Relaxed crystal structures

MgGa2GeP4 (I-4), relaxed in r2SCAN+rVV10:
{"group": "I-4", "cell": {"a": 5.505, "c": 11.068}, "sites": [["Mg", "2a", 0, 0, 0], ["Ga", "2c", 0, 0.5, 0.25], ["Ga", "2b", 0, 0, 0.5], ["Ge", "2d", 0, 0.5, 0.75], ["P", "8g", 0.2369, 0.2436, 0.6286]]}

MgCdGe2P4 (I-4), relaxed in r2SCAN+rVV10:
{"group": "I-4", "cell": {"a": 5.745, "c": 10.682}, "sites": [["Mg", "2a", 0, 0, 0], ["Cd", "2c", 0, 0.5, 0.25], ["Ge", "2b", 0, 0, 0.5], ["Ge", "2d", 0, 0.5, 0.75], ["P", "8g", 0.2183, 0.2529, 0.6233]]}

MgHgGe2P4 (I-4), relaxed in r2SCAN+rVV10:
{"group": "I-4", "cell": {"a": 5.722, "c": 10.731}, "sites": [["Mg", "2a", 0, 0, 0], ["Hg", "2c", 0, 0.5, 0.25], ["Ge", "2b", 0, 0, 0.5], ["Ge", "2d", 0, 0.5, 0.75], ["P", "8g", 0.2194, 0.253, 0.6234]]}

MgZnGe2AsP3 (P1), relaxed in r2SCAN+rVV10:
{"group": "P1", "cell": {"a": 5.602, "b": 5.642, "c": 6.734, "alpha": 65.06, "beta": 65.41, "gamma": 90.26}, "sites": [["Mg", "1a", 0, 0, 0], ["Zn", "1a", 0.7411, 0.2235, 0.518], ["Ge", "1a", 0.4842, 0.4831, 0.0068], ["Ge", "1a", 0.2318, 0.7398, 0.5119], ["As", "1a", 0.5998, 0.5998, 0.2663], ["P", "1a", 0.123, 0.1157, 0.2688], ["P", "1a", 0.8552, 0.3838, 0.7516], ["P", "1a", 0.374, 0.8453, 0.753]]}

Li2MgZnP2 (I-42d), relaxed in r2SCAN+rVV10:
{"group": "I-42d", "cell": {"a": 5.843, "c": 11.658}, "sites": [["Mg", "4a", 0, 0, 0], ["Zn", "4b", 0, 0, 0.5], ["Li", "8c", 0, 0, 0.2528], ["P", "8d", 0.2612, 0.25, 0.125]]}

CaMgP8 (P-1), relaxed in r2SCAN+rVV10:
{"group": "P-1", "cell": {"a": 5.399, "b": 5.183, "c": 7.686, "alpha": 89.14, "beta": 81.7, "gamma": 87.94}, "sites": [["Mg", "1a", 0, 0, 0], ["Ca", "1g", 0, 0.5, 0.5], ["P", "2i", 0.2789, 0.8038, 0.2344], ["P", "2i", 0.2596, 0.7218, 0.7533], ["P", "2i", 0.409, 0.1013, 0.3914], ["P", "2i", 0.3916, 0.4004, 0.9062]]}

MgP4 (P21/c), relaxed in r2SCAN+rVV10:
{"group": "P2_1/c", "cell": {"a": 5.152, "b": 5.085, "c": 7.541, "beta": 98.86}, "sites": [["Mg", "2a", 0, 0, 0], ["P", "4e", 0.2524, 0.2054, 0.7538], ["P", "4e", 0.3965, 0.6098, 0.0988]]}

MgHgSi2P4 (I-4), relaxed in r2SCAN+rVV10:
{"group": "I-4", "cell": {"a": 5.661, "c": 10.393}, "sites": [["Mg", "2a", 0, 0, 0], ["Hg", "2c", 0, 0.5, 0.25], ["Si", "2b", 0, 0, 0.5], ["Si", "2d", 0, 0.5, 0.75], ["P", "8g", 0.2069, 0.2533, 0.6231]]}

MgCdGe2AsP3 (P1), relaxed in r2SCAN+rVV10:
{"group": "P1", "cell": {"a": 5.772, "b": 5.819, "c": 6.792, "alpha": 64.29, "beta": 64.89, "gamma": 90.13}, "sites": [["Mg", "1a", 0, 0, 0], ["Cd", "1a", 0.7401, 0.2243, 0.5183], ["Ge", "1a", 0.4843, 0.4834, 0.0072], ["Ge", "1a", 0.2313, 0.7398, 0.5128], ["As", "1a", 0.5898, 0.6177, 0.2558], ["P", "1a", 0.143, 0.1101, 0.2574], ["P", "1a", 0.8613, 0.3939, 0.7625], ["P", "1a", 0.3549, 0.8256, 0.7645]]}

MgHgGeSiAsP3 (P1), relaxed in r2SCAN+rVV10:
{"group": "P1", "cell": {"a": 5.711, "b": 5.763, "c": 6.726, "alpha": 64.34, "beta": 65.04, "gamma": 90.3}, "sites": [["Mg", "1a", 0, 0, 0], ["Hg", "1a", 0.739, 0.2211, 0.5214], ["Ge", "1a", 0.4829, 0.4826, 0.0097], ["Si", "1a", 0.2287, 0.739, 0.515], ["As", "1a", 0.5806, 0.6212, 0.2634], ["P", "1a", 0.1436, 0.1, 0.2651], ["P", "1a", 0.8679, 0.4013, 0.7589], ["P", "1a", 0.3496, 0.8219, 0.7611]]}

MgHgGeSiAsP3 (P1), relaxed in r2SCAN:
{"group": "P1", "cell": {"a": 5.746, "b": 5.794, "c": 6.738, "alpha": 64.19, "beta": 64.73, "gamma": 90.18}, "sites": [["Mg", "1a", 0, 0, 0], ["Hg", "1a", 0.74, 0.2216, 0.5211], ["Si", "1a", 0.4836, 0.4832, 0.0064], ["Ge", "1a", 0.2317, 0.7394, 0.5122], ["As", "1a", 0.5876, 0.6148, 0.249], ["P", "1a", 0.1511, 0.1185, 0.2516], ["P", "1a", 0.8518, 0.3955, 0.7693], ["P", "1a", 0.3566, 0.8161, 0.7713]]}
